Relaxed surfaces of TiSi2 (Fddd)

Miller indices refer to the conventional cell with roughly a = 8.2 Å, b = 4.8 Å, c = 8.5 Å. A slab's termination, or an adsorbate's site, needn't be the most stable one. Unless it was free, the lattice is the bulk crystal's, which may come from another functional.

A (117) slab (36 Si and 18 Ti atoms), relaxed in r2SCAN:
54
Lattice="4.7575 0 0 1.1193 15.0754 0 0 0 26.2919" pbc="T T F"
Si 2.394 0.771 7.397
Ti 5.853 14.861 7.819
Si 3.449 13.554 8.257
Si 1.143 12.389 8.62
Si 2.3 4.782 8.842
Ti 3.445 11.054 9.025
Ti 1.169 2.417 9.145
Si 0.981 9.883 9.388
Si 3.539 1.211 9.518
Si 3.705 8.442 9.751
Ti 1.233 7.192 10.028
Si 2.335 14.916 10.018
Si 3.581 5.959 10.376
Ti 4.665 13.641 10.491
Si 1.024 4.464 10.759
Si 2.249 12.315 10.891
Ti 3.513 3.199 11.072
Si 4.731 11.083 11.264
Si 1.169 1.835 11.572
Ti 2.36 9.736 11.566
Si 4.734 8.418 11.949
Si 3.615 0.557 12.022
Si 2.419 7.096 12.269
Ti 2.341 14.289 12.487
Ti 4.762 5.811 12.619
Si 4.699 12.96 12.949
Si 2.331 4.472 12.958
Si 4.756 3.145 13.343
Si 2.367 11.634 13.334
Ti 4.693 10.295 13.673
Ti 2.357 1.817 13.805
Si 2.279 9.009 14.023
Si 4.72 0.474 14.27
Si 4.721 7.688 14.342
Ti 2.338 6.37 14.726
Si 3.529 14.271 14.72
Si 4.724 5.023 15.028
Ti 1.184 12.906 15.22
Si 2.449 3.791 15.401
Si 3.673 11.642 15.533
Ti 4.79 2.465 15.801
Si 1.116 10.146 15.916
Si 2.362 1.19 16.273
Ti 3.464 8.914 16.264
Si 0.993 7.664 16.541
Si 1.159 14.894 16.774
Si 3.717 6.223 16.904
Ti 3.528 13.689 17.147
Ti 1.253 5.052 17.267
Si 2.397 11.324 17.45
Si 3.554 3.717 17.671
Si 1.248 2.552 18.035
Ti 3.602 1.245 18.473
Si 1.184 0.259 18.895

A (103) slab (32 Si and 16 Ti atoms), relaxed in r2SCAN:
48
Lattice="4.7774 0 0 0 13.0579 0 0 0 24.9726" pbc="T T F"
Si 1.034 6.04 7.366
Si 0.161 12.569 7.366
Ti 3.405 4.988 7.871
Ti 2.567 11.517 7.871
Si 0.958 3.836 8.354
Si 0.236 10.365 8.354
Si 3.725 2.454 8.729
Si 2.246 8.983 8.729
Ti 1.316 1.232 9.075
Ti 4.656 7.761 9.075
Si 3.707 0.062 9.424
Si 2.264 6.591 9.424
Si 4.708 5.201 10.052
Si 1.264 11.73 10.052
Ti 2.373 3.875 10.494
Ti 3.599 10.404 10.494
Si 0.019 2.564 10.919
Si 1.176 9.093 10.919
Si 2.415 1.246 11.375
Si 3.557 7.775 11.375
Ti 0.024 0.002 11.799
Ti 1.171 6.531 11.799
Si 3.562 5.262 12.253
Si 2.41 11.791 12.253
Si 1.173 3.907 12.719
Si 0.021 10.436 12.719
Ti 3.559 2.638 13.173
Ti 2.413 9.167 13.173
Si 1.168 1.394 13.598
Si 0.026 7.923 13.598
Si 3.564 0.076 14.054
Si 2.407 6.605 14.054
Ti 4.762 5.294 14.478
Ti 1.21 11.823 14.478
Si 2.319 3.968 14.921
Si 3.653 10.497 14.921
Si 4.653 2.578 15.549
Si 1.319 9.107 15.549
Ti 2.267 1.408 15.898
Ti 3.705 7.937 15.898
Si 4.635 0.186 16.244
Si 1.337 6.715 16.244
Si 3.347 5.333 16.618
Si 2.625 11.862 16.618
Ti 1.017 4.181 17.102
Ti 0.178 10.71 17.102
Si 3.422 3.129 17.607
Si 2.55 9.658 17.607

A (511) slab (28 Si and 14 Ti atoms), relaxed in r2SCAN:
42
Lattice="4.8855 0 0 0.9542 11.2016 0 0 0 25.6054" pbc="T T F"
Si 5.715 11.084 7.26
Si 1.194 1.696 7.94
Ti 3.306 10.548 8.087
Si 3.526 1.648 8.452
Ti 2.362 3.955 8.465
Si 3.471 6.392 8.963
Si 4.796 4.262 9.088
Si 4.628 8.725 9.379
Ti 1.06 6.543 9.615
Si 2.195 8.917 9.923
Ti 0.978 11.198 9.923
Si 1.184 2.447 10.383
Si 2.456 0.287 10.607
Ti 3.624 2.683 11.023
Si 2.371 4.906 11.022
Ti 3.484 7.332 11.471
Si 4.788 5.114 11.568
Si 4.663 9.728 11.894
Si 1.047 7.574 12.124
Si 4.884 1.018 12.511
Ti 2.217 10.005 12.556
Ti 1.179 3.464 13.05
Si 2.444 1.249 13.095
Si 2.35 5.894 13.482
Si 3.62 3.74 13.712
Si 3.495 8.354 14.038
Ti 4.799 6.136 14.134
Si 1.026 8.562 14.584
Ti 4.658 10.786 14.582
Si 4.873 1.98 14.999
Si 2.213 11.021 15.222
Ti 2.419 2.27 15.682
Si 1.202 4.551 15.682
Ti 2.337 6.925 15.991
Si 3.655 4.744 16.226
Si 3.486 9.206 16.517
Si 4.811 7.076 16.642
Ti 1.035 9.513 17.14
Si 3.803 0.619 17.153
Ti 4.976 2.92 17.518
Si 1.249 0.571 17.666
Si 2.567 2.384 18.345

A (713) slab (40 Si and 20 Ti atoms), relaxed in r2SCAN:
60
Lattice="8.3376 0 0 -2.3036 9.4856 0 0 0 25.3191" pbc="T T F"
Si -0.116 2.243 7.395
Si 6.042 5.889 7.674
Ti -0.055 4.785 7.84
Ti 6.265 0.652 8.102
Si 6.058 8.64 8.315
Si 6.286 3.242 8.424
Si 4.137 4.494 8.445
Si 1.985 8.423 8.797
Ti 4.096 7.07 8.853
Ti 1.988 2.942 9.055
Si 4.097 1.416 9.21
Si 2.01 5.48 9.408
Si -0.118 6.746 9.462
Si -0.003 1.258 9.611
Ti -0.219 9.271 9.86
Ti 6.158 5.067 10.21
Si -0.078 3.677 10.277
Si 3.956 8.975 10.542
Si 6.094 7.593 10.556
Si 4.091 3.434 10.778
Ti 6.199 2.014 10.902
Ti 1.936 7.268 11.231
Si 4.048 5.88 11.325
Si 4.155 0.33 11.577
Si 2.038 1.712 11.556
Si -0.125 5.614 11.879
Ti 2 4.219 11.956
Ti 0.002 0.003 12.244
Si -0.188 8.099 12.354
Si 6.158 3.876 12.641
Si -0.061 2.517 12.678
Si 3.981 7.779 12.965
Ti 6.095 6.39 13.076
Si 6.221 0.779 13.44
Ti 4.097 2.174 13.363
Si 1.941 6.063 13.742
Si 4.058 4.681 13.763
Si 2.049 0.513 13.994
Ti 1.857 8.61 14.088
Ti -0.102 4.379 14.417
Si 2.005 2.959 14.541
Si -0.163 6.904 14.777
Si 6.037 8.285 14.763
Si 6.174 2.716 15.042
Ti -0.062 1.326 15.109
Ti 4.012 6.607 15.459
Si 6.1 5.135 15.708
Si 4.087 0.913 15.911
Si 3.911 9.132 15.857
Si 1.999 4.977 16.109
Ti 4.109 3.451 16.264
Si 1.808 7.456 16.522
Ti -0.303 8.808 16.466
Si 1.96 1.899 16.874
Si -0.189 3.151 16.895
Si 6.073 7.238 17.004
Ti -0.169 5.741 17.217
Ti 6.151 1.608 17.479
Si 0.055 0.504 17.645
Si 6.213 4.15 17.924

A (115) slab (28 Si and 14 Ti atoms), relaxed in r2SCAN:
42
Lattice="4.7575 0 0 -1.2394 11.1736 0 0 0 26.4003" pbc="T T F"
Si 2.306 0.841 7.464
Ti 3.426 11 7.997
Si 2.287 4.9 8.533
Si 1.013 9.828 8.504
Si 3.719 8.581 9.034
Ti 1.135 2.61 9.055
Ti 1.247 7.361 9.448
Si 3.509 1.459 9.511
Si 3.59 6.205 9.949
Si 1.204 0.135 10.151
Si 1.026 4.779 10.485
Ti 2.352 10.067 10.684
Ti 3.507 3.551 10.907
Si -0.025 8.77 11.257
Si 1.157 2.254 11.529
Si 2.421 7.537 11.69
Si 3.609 1.005 12.071
Ti -0.002 6.29 12.215
Si 2.319 4.984 12.651
Ti -0.018 10.894 12.658
Si -0.009 3.727 13.196
Si 2.348 9.6 13.204
Ti 2.356 2.434 13.742
Si 0.02 8.344 13.75
Ti 2.341 7.038 14.186
Si -0.031 1.149 14.33
Si -0.082 5.79 14.71
Si 1.181 11.074 14.871
Si 2.363 4.557 15.143
Ti 3.589 9.777 15.493
Ti -0.013 3.261 15.716
Si 1.312 8.549 15.916
Si 2.374 2.019 16.249
Si 3.506 7.123 16.451
Si 0.069 0.695 16.889
Ti 1.092 5.967 16.952
Ti 1.204 10.718 17.345
Si 3.377 4.747 17.366
Si 1.325 3.499 17.897
Si 0.052 8.428 17.868
Ti 3.67 2.328 18.403
Si 1.272 1.313 18.936

A (103) slab (32 Si and 16 Ti atoms), relaxed in r2SCAN:
48
Lattice="4.7774 0 0 0 13.0579 0 0 0 26.3154" pbc="T T F"
Si 4.729 4.724 7.323
Ti 2.407 3.691 7.847
Si 0.088 2.5 8.351
Si 3.559 7.47 8.635
Si 2.277 1.207 8.841
Ti 1.195 6.335 9.02
Ti 4.768 13.039 9.255
Si 3.618 5.175 9.476
Si 2.478 11.854 9.696
Si 4.752 10.411 10.047
Si 1.22 3.83 10.079
Ti 2.376 9.15 10.337
Ti 3.601 2.577 10.562
Si 0.008 7.951 10.658
Si 1.197 1.332 11.058
Si 2.397 6.525 11.256
Si 3.57 0.023 11.524
Ti 4.773 5.246 11.782
Ti 1.161 11.828 11.868
Si 3.561 10.541 12.193
Si 2.387 3.98 12.297
Si 1.182 9.178 12.595
Si 4.755 2.655 12.831
Ti 3.588 7.919 13.005
Ti 2.384 1.392 13.31
Si 1.217 6.656 13.484
Si 0.013 0.132 13.721
Si 3.585 5.33 14.018
Si 2.411 11.828 14.122
Ti 0.034 10.54 14.447
Ti 1.199 4.064 14.533
Si 2.402 9.287 14.792
Si 3.574 2.786 15.059
Si 4.775 7.978 15.257
Si 1.186 1.36 15.657
Ti 2.371 6.733 15.753
Ti 3.595 0.161 15.978
Si 4.752 5.48 16.237
Si 1.22 11.957 16.268
Si 3.494 10.515 16.619
Si 2.354 4.136 16.839
Ti 1.204 9.33 17.061
Ti 4.776 2.976 17.295
Si 3.695 8.103 17.475
Si 2.413 1.84 17.681
Si 1.107 6.811 17.964
Ti 3.565 5.62 18.468
Si 1.243 4.586 18.993

A (102) slab (24 Si and 12 Ti atoms), relaxed in r2SCAN:
36
Lattice="4.7774 0 0 -2.3887 9.2667 0 0 0 26.3371" pbc="T T F"
Si 0.012 4.47 7.411
Ti 2.452 3.545 8.053
Si -1.199 7.423 8.34
Si 0.176 2.429 8.735
Ti 1.202 6.345 8.862
Si 2.296 1.177 9.3
Si -1.144 5.251 9.467
Ti 2.342 9.247 9.836
Si 1.232 4.014 10.231
Si -0.015 8.134 10.308
Ti 3.597 2.815 10.856
Si 2.39 6.797 11.079
Si 1.196 1.572 11.458
Ti -0.004 5.602 11.747
Si 3.569 0.335 12.089
Si 2.391 4.405 12.399
Ti -1.207 8.409 12.643
Si 0.001 3.147 13.075
Si 1.193 7.233 13.262
Ti 2.402 1.971 13.694
Si -1.197 5.975 13.938
Si 0.014 0.778 14.249
Ti 1.198 4.778 14.59
Si -0.002 8.808 14.879
Si 3.582 3.583 15.258
Ti 2.374 7.565 15.481
Si 1.209 2.246 16.029
Si -0.037 6.366 16.106
Ti 3.63 1.133 16.501
Si 2.338 5.129 16.87
Si -1.101 9.203 17.037
Ti -0.007 4.035 17.475
Si 1.018 7.951 17.602
Si 2.393 2.957 17.997
Ti -1.258 6.835 18.284
Si 1.182 5.91 18.926

A (310) slab (36 Si and 18 Ti atoms), relaxed in r2SCAN:
54
Lattice="8.2633 0 0 0 8.5234 0 0 0 24.2735" pbc="T T F"
Ti 2.013 4.284 7.425
Si 7.497 4.251 7.417
Si 3.365 6.403 7.417
Ti 6.145 6.37 7.425
Si 4.772 4.261 7.486
Si 0.641 6.393 7.486
Si 5.573 2.166 8.519
Si 1.442 8.488 8.519
Si 6.813 0.039 8.555
Si 2.681 2.092 8.555
Ti 0.018 2.161 8.605
Ti 4.149 8.494 8.605
Si 3.468 4.262 9.7
Si 7.6 6.392 9.7
Si 0.652 4.279 9.78
Ti 6.197 4.265 9.777
Ti 2.066 6.389 9.777
Si 4.784 6.375 9.78
Ti 0.002 0.006 10.919
Si 5.555 0.007 10.885
Si 1.423 2.124 10.885
Ti 4.134 2.125 10.919
Si 2.738 0.002 10.973
Si 6.87 2.128 10.973
Ti 2.072 4.255 12.137
Si 7.587 4.252 12.12
Si 3.456 6.403 12.12
Ti 6.203 6.4 12.137
Si 4.819 4.252 12.153
Si 0.688 6.403 12.153
Si 1.405 0.002 13.301
Si 5.537 2.128 13.301
Ti 4.141 0.006 13.355
Si 6.851 0.007 13.388
Ti 0.01 2.125 13.355
Si 2.72 2.124 13.388
Si 3.491 4.279 14.494
Ti 6.209 4.265 14.497
Ti 2.077 6.389 14.497
Si 7.623 6.375 14.494
Si 0.675 4.262 14.573
Si 4.807 6.392 14.573
Si 5.594 0.039 15.718
Si 1.462 2.092 15.718
Ti 4.126 2.161 15.668
Ti 8.257 8.494 15.668
Si 6.833 2.166 15.755
Si 2.702 8.488 15.755
Ti 2.13 4.284 16.849
Si 7.634 4.261 16.788
Si 3.503 6.393 16.788
Ti 6.262 6.37 16.849
Si 4.909 4.251 16.857
Si 0.778 6.403 16.857
